Relaxed structures: amorphous SiO2/HfO2 with an oxide layer of 75% Pm and 25% Nb

Each slab has the added oxide between SiO2 below and HfO2 above. Learned potentials melted, quenched and relaxed it. DFT then relaxed only its middle, for up to 12 steps.

A slab (Hf24Nb2O110Pm6Si24), relaxed in r2SCAN:
166
Lattice="10.5 0 0 0 10.5 0 0 0 30" pbc="T T F"
O 9.397 2.346 5.444
O 0.727 4.237 5.477
O 8.346 4.826 5.451
Si 9.644 3.925 5.846
O 1.41 1.772 5.914
O 10.32 10.194 5.935
O 3.377 3.662 6.121
O 6.551 6.678 6.057
Si 10.37 1.303 6.23
Si 1.814 3.294 6.324
O 2.364 9.515 6.439
Si 7.235 5.285 6.567
O 6.019 4.172 6.712
O 4.699 8.564 6.663
Si 0.819 9.331 6.889
O 4.219 6.012 6.982
Si 5.361 7.169 7.049
Si 4.443 4.417 7.105
O 0.429 7.787 7.218
O 9.6 4.135 7.433
Si 3.451 9.07 7.567
O 9.992 1.498 7.811
O 1.483 3.366 7.922
O 7.773 5.666 8.077
O 2.749 7.837 8.405
O 0.869 9.965 8.39
O 4.112 3.984 8.63
Si 0.24 4.218 8.551
Si 1.226 7.245 8.566
O 5.928 7.349 8.577
O 4.053 10.207 8.57
O 0.948 5.666 8.663
Si 10.428 0.563 9.065
Si 7.32 6.827 9.125
O 8.27 8.101 9.326
O 6.585 10.259 9.533
O 9.162 10.388 9.739
Si 4.995 0.071 9.834
O 4.646 1.661 9.96
Si 4.643 3.254 9.996
O 10.203 3.918 10.007
O 0.684 7.567 10.062
Si 7.91 9.504 10.133
O 0.483 1.49 10.29
O 6.203 3.566 10.419
O 6.863 6.404 10.606
O 8.499 2.31 11.046
Si 10.113 2.669 11.04
O 3.721 3.888 11.175
O 4.673 9.797 11.188
Si 1.221 7.191 11.534
Si 7.274 3.188 11.57
O 2.575 6.259 11.61
O 7.808 9.221 11.743
O 1.586 8.726 11.929
O 7.747 4.654 12.134
Si 6.739 5.915 12.088
Si 3.541 5.09 12.234
O 10.497 3.179 12.487
O 5.118 5.695 12.522
O 0.079 6.666 12.577
O 6.66 2.52 12.93
Pm 5.794 9.09 12.912
O 1.454 0.687 13.033
Si 2.07 9.68 13.087
O 7.118 6.984 13.243
O 3.606 9.487 13.585
O 3.013 4.655 13.674
Pm 9.266 8.255 13.706
Pm 10.24 4.656 14.119
Si 6.847 3.063 14.485
O 1.327 9.22 14.491
O 9.537 0.279 14.732
O 7.836 4.321 14.713
O 7.208 9.732 14.694
Nb 0.971 0.911 14.919
O 5.4 3.526 15.037
O 0.766 2.698 15.105
Pm 5.703 5.88 15.173
O 2.91 1.01 15.252
O 7.424 1.793 15.296
O 9.748 6.746 15.341
Si 8.106 0.376 15.381
O 4.95 8.179 15.356
Pm 3.127 3.38 15.504
Hf 3.266 9.379 15.633
O 7.278 7.282 15.995
O 1.351 4.956 16.082
O 2.296 7.774 16.456
O 1.125 0.087 16.695
O 3.905 5.297 16.807
Hf 6.397 8.888 16.817
O 8.067 10.323 16.912
Hf 8.777 6.466 17.026
O 4.607 10.067 17.018
Nb 1.738 6.268 17.279
O 9.034 4.412 17.512
O 6.59 5.167 17.474
Si 7.568 3.994 18.041
O 6.892 2.513 18.125
O 0.075 6.731 18.164
O 5.602 7.585 18.258
O 8.237 7.964 18.332
O 3.024 1.63 18.465
O 9.916 1.608 18.495
Hf 1.15 0.524 18.598
Hf 4.828 5.718 18.564
O 2.937 6.472 18.804
O 6.447 10.039 18.811
Hf 4.415 0.064 18.985
Hf 8.473 0.17 18.981
O 2.594 9.555 19.086
O 10.306 9.643 19.171
O 1.589 4.112 19.333
O 4.726 3.974 19.641
O 7.719 4.237 19.695
Pm 10.028 3.364 19.892
Hf 2.914 2.912 20.033
Hf 9.748 7.877 20.009
Hf 6.393 2.747 20.14
Hf 6.576 8.223 20.081
Hf 3.048 7.922 20.194
O 4.705 9.2 20.427
O 4.75 1.508 20.485
O 1.3 1.629 20.511
O 8.048 1.562 20.491
O 4.793 6.682 20.545
O 8.237 9.347 20.52
O 8.138 6.781 20.617
O 1.147 7.213 20.626
O 2.949 2.755 22.206
O 6.449 2.757 22.207
O 9.943 2.759 22.208
O 2.948 8.007 22.218
O 6.449 8.009 22.22
O 9.941 8.01 22.221
O 2.95 0.228 22.404
O 6.451 0.229 22.407
O 9.95 0.23 22.407
O 2.951 5.481 22.41
O 6.452 5.482 22.412
O 9.951 5.483 22.414
Hf 1.2 1.344 22.689
Hf 4.702 1.343 22.689
Hf 8.2 1.347 22.692
Hf 1.2 6.596 22.703
Hf 4.702 6.595 22.703
Hf 8.2 6.599 22.707
Hf 2.951 4.006 23.792
Hf 6.452 4.006 23.795
Hf 9.951 4.007 23.795
Hf 2.95 9.262 23.799
Hf 6.45 9.261 23.801
Hf 9.949 9.263 23.802
O 1.199 2.713 24.16
O 4.7 2.712 24.161
O 8.199 2.714 24.167
O 1.204 5.154 24.226
O 4.701 5.153 24.225
O 8.202 5.155 24.227
O 1.197 7.967 24.173
O 4.699 7.966 24.175
O 8.197 7.967 24.181
O 1.201 10.409 24.22
O 4.699 10.409 24.221
O 8.2 10.41 24.223

A slab (Hf24Nb2O110Pm6Si24), relaxed in r2SCAN:
166
Lattice="10.5 0 0 0 10.5 0 0 0 30" pbc="T T F"
O 6.332 1.3 5.443
O 9.19 0.723 5.464
O 3.861 0.31 5.606
O 1.359 10.039 5.689
O 3.289 8.157 5.87
O 3.444 5.372 6.022
Si 7.74 1.018 6.217
Si 10.483 0.13 6.335
Si 4.929 1.329 6.297
Si 2.856 9.693 6.252
O 4.402 2.863 6.377
Si 3.821 6.833 6.649
O 5.456 6.79 6.666
O 7.414 4.981 6.936
O 1.947 3.514 7.022
Si 3.469 4.04 6.972
O 8.003 7.577 7.032
O 7.447 10.14 6.999
O 0.426 1.409 7.205
O 7.867 2.301 7.204
O 9.841 3.925 7.17
O 9.927 9.384 7.208
Si 6.879 6.454 7.361
Si 0.567 2.962 7.596
Si 8.284 3.799 7.632
Si 8.409 9.022 7.637
O 5.157 0.792 7.83
O 3.045 9.826 7.882
O 3.082 6.84 8.127
O 3.98 4.497 8.477
O 5.314 8.679 8.65
Si 4.472 10.071 8.656
O 6.716 6.516 8.98
O 0.556 2.949 9.214
O 8.104 3.951 9.223
O 8.279 9.181 9.229
Si 3.423 5.802 9.354
Si 5.807 7.584 9.774
O 2.229 1.047 9.899
Si 0.96 1.889 10.346
O 4.507 6.673 10.307
O 4.235 10.154 10.262
O 2.222 5.293 10.35
Si 8.594 4.122 10.742
O 10.305 0.868 10.796
Si 8.15 9.143 10.837
O 10.079 4.824 10.876
O 6.688 8.276 11.007
Si 2.848 0.058 11.056
O 8.538 2.626 11.297
Si 1.113 4.529 11.308
O 9.544 8.516 11.322
O 1.766 9.353 11.279
O 1.378 2.932 11.524
O 7.508 4.963 11.58
O 7.985 0.066 11.656
Si 9.146 1.271 11.903
Si 0.462 8.794 12.142
O 0.953 7.223 12.274
O 3.26 0.802 12.388
O 1.308 4.828 12.924
Si 7.042 4.557 13.101
O 9.778 1.555 13.319
O 6.542 3.061 13.316
Pm 5.177 1.311 13.503
O 5.827 5.543 13.536
Pm 4.556 7.434 13.547
O 0.192 9.459 13.536
Si 1.192 6.327 13.56
O 8.422 4.835 13.984
O 3.814 2.909 14.105
O 2.589 6.626 14.303
Pm 1.64 2.771 14.501
O 4.302 9.465 14.457
O 0.055 6.304 14.711
Si 9.039 5.77 15.135
Pm 9.78 0.276 15.246
O 8.001 7.03 15.282
O 2.099 0.68 15.502
O 7.569 0.733 15.496
Pm 4.808 4.322 15.496
O 5.001 6.817 15.624
O 5.013 1.009 15.869
O 10.33 2.481 16.105
Nb 3.526 10.206 16.075
O 2.574 4.118 16.238
Si 6.499 1.337 16.502
O 6.421 2.985 16.503
O 9.28 5.103 16.553
Nb 6.619 7.111 16.572
O 9.676 9.02 16.64
Pm 2.065 6.405 16.662
O 2.718 8.651 16.81
O 6.147 8.881 16.948
O 6.412 5.371 17.266
Hf 9.964 3.579 17.68
O 3.784 0.126 18.071
O 6.522 0.941 18.096
O 3.732 5.625 18.116
O 0.958 5.006 18.198
O 7.809 7.478 18.364
O 1.064 2.499 18.494
O 4.444 2.881 18.459
Hf 6.32 3.657 18.496
O 0.995 7.537 18.487
Hf 9.737 8.735 18.49
O 8.218 2.903 18.575
Hf 2.65 3.851 18.648
O 4.487 8.126 18.893
Hf 2.595 9.04 18.941
O 0.687 10.098 18.926
Hf 6.362 9.12 18.977
O 8.326 9.959 19.307
O 9.498 5.101 19.821
O 6.161 5.227 19.832
Hf 4.407 1.216 19.852
Hf 4.324 6.416 19.942
Hf 1.068 1.221 20.035
Hf 7.82 1.291 19.952
Hf 0.782 6.156 20.004
Hf 7.923 6.3 20.079
O 2.588 5.115 20.262
O 2.788 10.477 20.346
O 5.943 10.489 20.337
O 2.736 2.489 20.407
O 6.183 2.533 20.378
O 9.651 7.607 20.433
O 9.692 1.927 20.481
O 2.589 7.649 20.481
O 6.314 7.704 20.513
O 0.916 1.256 22.116
O 4.412 1.256 22.118
O 7.915 1.256 22.117
O 0.916 6.507 22.12
O 4.413 6.506 22.121
O 7.912 6.508 22.121
O 0.913 3.777 22.309
O 4.414 3.778 22.314
O 7.914 3.778 22.312
O 0.914 9.027 22.312
O 4.417 9.03 22.31
O 7.913 9.028 22.315
Hf 2.663 2.66 22.602
Hf 6.164 2.661 22.602
Hf 9.664 2.66 22.601
Hf 2.665 7.91 22.605
Hf 6.163 7.909 22.607
Hf 9.664 7.91 22.606
Hf 0.914 5.243 23.7
Hf 4.413 5.244 23.703
Hf 7.914 5.244 23.701
Hf 0.915 10.495 23.698
Hf 4.415 10.495 23.699
Hf 7.915 10.493 23.7
O 2.663 1.284 24.074
O 6.165 1.278 24.069
O 9.664 1.28 24.07
O 2.661 4.093 24.128
O 6.165 4.089 24.131
O 9.665 4.09 24.129
O 2.664 6.534 24.077
O 6.161 6.529 24.077
O 9.664 6.531 24.075
O 2.665 9.344 24.127
O 6.163 9.338 24.136
O 9.665 9.34 24.132

A slab (Hf24Nb2O110Pm6Si24), relaxed in r2SCAN:
166
Lattice="10.5 0 0 0 10.5 0 0 0 29" pbc="T T F"
O 3.067 4.83 5.047
O 4.667 7.1 5.115
O 5.625 4.54 5.167
O 2.52 8.545 5.242
O 5.421 1.825 5.428
O 1.335 2.779 5.457
O 0.708 10.421 5.5
Si 4.436 5.567 5.561
O 0.04 7.7 5.577
O 4.965 9.688 5.56
O 9.241 5.176 5.688
O 3.071 0.876 5.949
O 7.597 3.036 5.926
Si 4.02 8.399 5.852
Si 5.995 3.208 6.032
Si 1.106 8.886 5.96
Si 1.522 1.25 6.063
Si 2.011 4.146 6.089
Si 4.64 0.647 6.194
Si 10.241 6.297 6.355
O 1.077 5.396 6.543
Si 8.636 4.002 6.657
O 4.352 5.691 7.182
O 9.753 3.099 7.398
O 2.792 3.655 7.442
O 3.855 8.33 7.481
O 1.115 1.322 7.608
O 5.402 3.393 7.556
O 1.316 8.785 7.587
O 5.012 0.699 7.778
O 7.817 4.798 7.813
O 9.558 6.74 7.774
Si 4.153 4.334 8.041
Si 10.461 2.067 8.416
Si 2.661 8.774 8.504
Si 8.626 5.834 8.743
O 7.288 0.143 8.943
Si 5.703 0.273 9.164
O 9.646 0.973 9.237
O 0.638 2.956 9.632
O 3.954 4.609 9.569
O 7.698 6.775 9.592
O 2.798 10.024 9.585
O 5.272 9.273 9.657
O 3.084 7.702 9.77
O 9.39 4.904 9.928
Si 8.375 0.392 10.114
O 5.327 1.239 10.424
Si 3.908 9.018 10.435
Si 0.054 4.047 10.707
O 9.073 9.737 10.931
O 7.754 1.521 11.121
O 6.114 4.52 11.12
Si 4.529 4.587 11.086
O 1.095 5.151 11.245
Pm 0.643 10.397 11.242
O 1.152 8.36 11.483
Pm 7.612 5.99 11.662
Hf 2.153 6.739 11.729
Si 6.279 1.337 11.796
O 3.72 3.372 11.807
O 4.035 5.96 11.819
O 9.904 3.233 11.963
O 4.014 9.024 12.004
O 6.239 7.613 12.293
O 6.247 10.356 12.491
Si 5.54 8.939 12.798
O 5.811 2.409 12.895
O 0.311 0.972 13.187
Si 4.205 2.769 13.254
Si 10.002 2.389 13.401
O 3.563 1.362 13.624
O 2.482 7.014 13.649
O 8.494 1.921 13.883
O 7.155 5.543 13.949
Pm 4.811 6.272 14.263
O 5.171 8.72 14.335
O 3.968 3.957 14.37
O 0.3 3.292 14.468
O 0.432 8.241 14.926
Si 1.937 7.712 15.068
Pm 4.381 0.164 15.378
O 2.698 9.116 15.434
Pm 0.712 10.44 15.412
Si 7.982 1.865 15.464
O 7.9 3.471 15.743
Nb 7.734 5.316 15.722
O 6.55 1.212 15.929
Pm 1.893 3.782 15.876
O 2.51 6.484 16.025
O 2.451 1.436 16.131
O 9.308 6.172 16.075
O 9.273 1.145 16.19
O 6.082 6.222 16.184
O 4.363 0.006 17.805
O 0.815 2.544 17.84
O 0.958 5.14 17.78
O 4.346 2.494 17.884
O 7.729 5.162 17.886
O 4.349 7.769 17.937
O 0.778 10.476 17.857
O 4.234 5.243 17.957
O 0.77 7.702 17.953
O 7.797 7.693 17.994
O 7.838 2.395 18.064
Hf 9.583 6.579 18.123
O 7.804 10.361 18.096
Hf 2.59 1.348 18.187
Hf 6.084 1.358 18.233
Hf 2.59 6.602 18.185
Hf 5.986 6.57 18.243
Hf 9.592 1.343 18.28
Hf 4.305 3.915 19.44
Hf 0.836 3.953 19.43
Nb 7.812 9.096 19.436
Hf 0.817 9.157 19.43
Hf 4.308 9.203 19.412
Hf 7.819 3.889 19.464
O 2.556 2.814 19.642
O 6.051 2.816 19.697
O 9.613 2.829 19.716
O 2.568 8.08 19.655
O 6.111 8.118 19.714
O 9.5 8.1 19.671
O 2.574 0.074 19.832
O 9.595 5.368 19.793
O 6.019 0.107 19.877
O 9.586 0.072 19.9
O 6.055 5.345 19.888
O 2.515 5.361 19.891
O 0.812 4.201 21.549
O 7.809 4.2 21.549
O 4.309 9.449 21.549
O 0.811 9.451 21.548
O 7.811 9.45 21.546
O 4.309 4.199 21.551
O 0.812 1.478 21.742
O 4.312 1.477 21.743
O 7.811 1.477 21.742
O 0.812 6.727 21.743
O 4.311 6.726 21.746
O 7.812 6.726 21.742
Hf 2.561 0.364 22.033
Hf 6.06 0.364 22.032
Hf 9.562 0.365 22.031
Hf 2.56 5.613 22.035
Hf 6.061 5.613 22.034
Hf 9.562 5.614 22.033
Hf 0.812 2.949 23.132
Hf 4.311 2.949 23.133
Hf 7.811 2.949 23.133
Hf 0.811 8.201 23.133
Hf 4.312 8.199 23.133
Hf 7.812 8.2 23.13
O 2.558 4.244 23.509
O 6.061 4.245 23.508
O 9.561 4.243 23.506
O 2.559 9.494 23.506
O 6.062 9.495 23.505
O 9.559 9.493 23.503
O 2.562 1.802 23.557
O 6.061 1.803 23.557
O 9.561 1.802 23.556
O 2.561 7.053 23.558
O 6.063 7.054 23.556
O 9.561 7.052 23.557

A slab (Hf24Nb2O110Pm6Si24), relaxed in r2SCAN:
166
Lattice="10.5 0 0 0 10.5 0 0 0 30" pbc="T T F"
O 4.816 9.271 5.482
O 5.303 1.534 5.608
O 2.946 6.941 5.705
O 7.318 10.379 5.693
O 1.127 8.597 5.796
O 5.71 4.229 5.909
Si 5.718 0.02 6.056
O 1.994 0.681 6.125
O 5.503 6.865 6.19
Si 4.252 7.87 6.198
O 0.053 6.23 6.272
O 7.854 5.862 6.408
Si 1.434 7.113 6.391
O 9.991 10.393 6.399
Si 5.011 2.874 6.49
O 3.381 3.003 6.456
O 0.699 2.908 6.566
Si 1.025 9.971 6.624
Si 8.499 0.38 6.705
O 8.59 2.023 6.683
Si 6.28 5.552 6.696
Si 2.096 2.129 6.881
Si 9.253 5.872 7.24
Si 9.8 2.844 7.413
O 5.594 0.103 7.679
O 3.852 8.416 7.665
O 9.397 4.352 7.779
O 5.571 2.79 8.035
O 1.685 7.072 8.01
O 8.112 10.235 8.148
O 1.512 9.627 8.154
O 6.005 5.307 8.297
O 2.183 1.842 8.486
O 9.069 6.907 8.504
Si 2.499 8.381 8.546
O 10.091 1.973 8.749
Si 6.66 10.375 8.861
Si 5.738 3.947 9.174
O 6.184 8.935 9.42
Si 1.021 2.046 9.597
O 4.233 4.029 9.856
Si 8.907 6.594 10.122
O 2.699 8.329 10.117
O 6.967 0.802 10.184
O 1.5 3.507 10.213
O 6.842 3.683 10.255
O 9.173 4.977 10.351
O 7.319 6.799 10.465
O 0.954 0.899 10.744
Si 2.887 4.213 10.727
Si 6.299 8.016 10.733
O 2.661 5.807 11.011
O 4.903 7.239 10.969
Si 8.2 3.939 11.088
Si 3.326 7.281 11.173
O 9.684 7.446 11.214
O 8.774 2.444 11.29
Si 7.866 1.087 11.541
O 9.152 0.038 11.892
O 6.719 8.973 11.97
Si 0.262 0.441 12.152
O 3.068 3.478 12.195
O 7.84 4.532 12.533
O 5.258 4.886 12.532
O 3.085 8.012 12.597
O 6.938 1.162 12.846
O 0.776 9.467 12.774
Pm 8.79 8.409 13.081
O 0.516 1.539 13.264
Si 4.165 4.008 13.343
Si 6.656 5.309 13.258
O 6.96 6.861 13.451
Si 2.046 8.784 13.595
Pm 5.618 10.088 13.714
O 4.652 2.686 14.116
Pm 1.4 3.347 14.132
O 3.185 4.931 14.249
O 2.996 10.058 14.158
O 10.051 4.598 14.286
O 1.656 7.734 14.731
O 6.498 4.864 14.795
O 7.194 9.169 14.852
O 9.163 7.067 15.357
Pm 6.106 2.962 15.809
Pm 6.841 7.083 15.833
Nb 2.81 0.449 15.918
O 2.223 2.132 15.883
Nb 9.805 5.429 15.864
Pm 3.052 6.412 16.029
O 4.785 0.36 16.083
O 4.774 8.056 16.304
O 1.155 4.934 16.425
O 1.354 9.998 16.435
O 8.328 4.491 16.541
O 4.629 4.42 16.651
Hf 5.078 9.441 17.692
O 2.458 7.938 17.927
O 6.88 8.365 17.944
O 3.17 0.156 18.113
O 6.63 0.367 18.187
O 6.574 3.163 18.192
O 9.935 5.774 18.201
O 9.95 8.433 18.227
O 9.951 0.447 18.289
O 9.996 3.263 18.314
O 6.582 5.769 18.287
O 3.021 5.421 18.402
Hf 1.181 9.494 18.411
Hf 1.136 4.505 18.478
Hf 4.929 4.512 18.55
Hf 8.267 4.361 18.637
Hf 8.341 9.674 18.654
O 4.719 8.206 19.399
O 1.628 2.798 19.454
O 4.552 2.815 19.582
Hf 6.488 1.706 19.725
Hf 10.085 1.798 19.718
Hf 2.967 7.056 19.694
Hf 3.114 1.409 19.792
Hf 6.493 7.147 19.76
Hf 9.99 7.094 19.801
O 8.25 2.859 20.027
O 1.251 8.185 20.09
O 8.236 8.241 20.105
O 1.289 0.358 20.162
O 8.252 0.408 20.247
O 1.158 5.634 20.187
O 8.29 5.685 20.238
O 4.818 5.783 20.249
O 4.857 0.402 20.276
O 3.027 1.584 21.881
O 6.523 1.58 21.883
O 10.027 1.579 21.887
O 3.029 6.834 21.889
O 6.524 6.83 21.892
O 10.024 6.83 21.892
O 3.022 4.307 22.084
O 6.523 4.306 22.083
O 10.027 4.303 22.083
O 3.023 9.558 22.087
O 6.525 9.553 22.082
O 10.024 9.554 22.078
Hf 1.273 0.17 22.368
Hf 4.776 0.168 22.369
Hf 8.274 0.169 22.369
Hf 1.274 5.418 22.376
Hf 4.773 5.42 22.377
Hf 8.276 5.42 22.374
Hf 3.024 2.831 23.469
Hf 6.522 2.833 23.467
Hf 10.025 2.833 23.47
Hf 3.024 8.084 23.473
Hf 6.525 8.082 23.474
Hf 10.025 8.086 23.471
O 1.282 1.538 23.842
O 4.776 1.538 23.841
O 8.267 1.541 23.839
O 1.28 6.79 23.845
O 8.276 6.79 23.847
O 1.272 3.978 23.902
O 4.77 3.978 23.897
O 8.276 3.98 23.894
O 4.775 6.787 23.851
O 1.27 9.231 23.896
O 4.776 9.227 23.895
O 8.275 9.231 23.895

A slab (Hf24Nb2O110Pm6Si24), relaxed in r2SCAN:
166
Lattice="10.5 0 0 0 10.5 0 0 0 29" pbc="T T F"
O 3.835 1.949 5.132
O 5.42 7.312 5.131
O 4.566 9.791 5.214
O 7.179 9.641 5.292
O 4.214 4.76 5.379
O 2.009 0.063 5.566
O 0.617 8.298 5.623
O 9.753 10.49 5.624
O 2.869 7.014 5.67
Si 5.799 8.831 5.697
Si 3.579 0.453 5.775
O 0.619 5.64 5.758
Si 4.319 6.324 5.874
O 7.817 1.751 5.981
Si 3.627 3.347 5.978
Si 8.202 0.136 6.104
Si 0.658 9.84 6.12
O 2.006 3.444 6.156
Si 1.352 7.005 6.218
O 9.778 3.491 6.266
Si 0.667 4.243 6.588
Si 8.435 2.931 6.966
O 5.976 8.555 7.29
O 3.978 0.544 7.353
O 4.425 3.103 7.374
O 7.401 4.099 7.489
O 4.625 6.351 7.477
O 0.725 9.852 7.729
O 8.092 10.269 7.699
O 1.272 7.04 7.852
Si 4.677 1.736 8.212
O 0.771 4.534 8.187
O 8.822 2.155 8.333
Si 5.634 7.336 8.303
O 6.238 1.427 8.536
Si 7.788 0.97 8.747
Si 0.423 6.017 8.785
O 6.863 6.361 8.753
O 9.437 6.533 8.809
Si 7.082 4.748 8.958
O 2.484 8.91 9.254
Si 1.121 9.769 9.29
O 5.636 4.253 9.454
O 4.889 7.804 9.619
O 4.058 2.202 9.673
O 1.463 0.713 9.991
O 8.221 0.668 10.238
O 8.142 4.475 10.159
Si 4.421 3.669 10.306
O 3.144 4.683 10.294
Si 3.59 8.424 10.301
O 10.483 9.109 10.307
O 0.837 5.923 10.378
Pm 8.665 6.878 10.82
O 7.543 8.744 10.814
O 4.065 9.676 11.148
Si 2.253 5.717 11.172
O 2.86 7.271 11.217
Pm 9.085 2.576 11.353
O 6.32 0.921 11.579
Si 1.66 1.075 11.588
Si 7.472 10.147 11.629
O 0.797 2.389 11.925
O 4.92 3.622 11.863
Si 10.263 9.436 11.944
O 3.125 1.425 12.217
O 9.024 10.446 12.314
O 1.132 10.214 12.369
Nb 4.804 0.264 12.58
O 2.03 5.322 12.705
O 4.743 6.143 12.727
O 10.026 8.018 12.68
Si 5.475 4.771 12.938
O 7.097 4.969 12.996
O 6.549 9.641 12.996
O 8.716 2.985 13.436
Pm 3.095 7.433 13.683
O 4.13 9.434 13.745
Pm 2.72 3.156 13.782
Si 8.207 4.353 14.113
O 5.074 1.301 14.231
O 5.015 3.977 14.296
O 9.34 5.47 14.326
Pm 9.874 7.442 14.973
O 2.15 1.611 15.235
Pm 5.949 9.455 15.197
O 4.764 7.276 15.3
O 7.412 4.042 15.529
O 1.658 7.928 15.505
Hf 5.793 2.596 15.6
O 3.215 4.979 15.708
O 7.871 8.251 15.707
O 7.12 1.066 15.956
Si 4.425 6.005 16.183
O 4.163 2.475 16.866
Hf 2.445 1.166 17.052
O 5.736 5.62 17.102
O 3.632 9.84 17.096
O 1.071 10.033 17.32
O 8.878 2.722 17.448
O 0.872 6.263 17.359
O 8.602 6.366 17.447
Hf 2.241 8.325 17.402
O 1.317 2.961 17.46
O 3.503 6.571 17.465
O 8.848 10.049 17.49
O 6.45 2.853 17.613
Hf 2.208 4.755 17.634
O 6.303 9.729 17.567
Hf 7.681 4.54 17.688
Hf 7.781 8.274 17.73
Nb 7.74 1.141 17.811
Hf 4.911 2.804 18.92
O 3.787 4.501 18.918
Hf 4.812 9.903 18.902
Hf 10.367 9.973 18.947
O 3.794 1.155 19.026
Hf 10.36 2.819 18.95
Hf 4.952 6.377 19.02
Hf 10.162 6.36 18.959
O 9.145 4.559 19.125
O 1.181 8.156 19.246
O 3.882 8.183 19.175
O 9.207 8.191 19.159
O 6.423 1.089 19.337
O 9.106 1.152 19.305
O 6.465 7.764 19.262
O 1.123 1.146 19.385
O 1.131 4.674 19.409
O 6.408 4.699 19.381
O 0.023 2.852 21.04
O 5.269 2.868 21.038
O 0.027 6.355 21.041
O 5.272 6.358 21.039
O 0.02 9.861 21.034
O 5.271 9.856 21.031
O 2.547 2.862 21.238
O 7.797 2.862 21.233
O 2.55 6.359 21.234
O 7.802 6.356 21.228
O 2.547 9.861 21.227
O 7.794 9.857 21.238
Hf 1.432 1.11 21.52
Hf 6.685 1.11 21.52
Hf 1.434 4.61 21.526
Hf 6.681 4.61 21.523
Hf 1.435 8.111 21.518
Hf 6.684 8.105 21.52
Hf 4.018 2.861 22.624
Hf 9.268 2.857 22.622
Hf 4.02 6.361 22.624
Hf 9.268 6.356 22.621
Hf 4.018 9.86 22.615
Hf 9.271 9.857 22.619
O 0.061 1.105 22.994
O 2.871 1.108 23.046
O 5.311 1.111 22.987
O 8.122 1.111 23.047
O 0.061 4.606 22.996
O 5.312 4.613 22.998
O 8.12 4.61 23.05
O 0.062 8.112 22.988
O 2.871 8.114 23.045
O 5.312 8.11 22.991
O 8.121 8.103 23.047
O 2.871 4.613 23.055
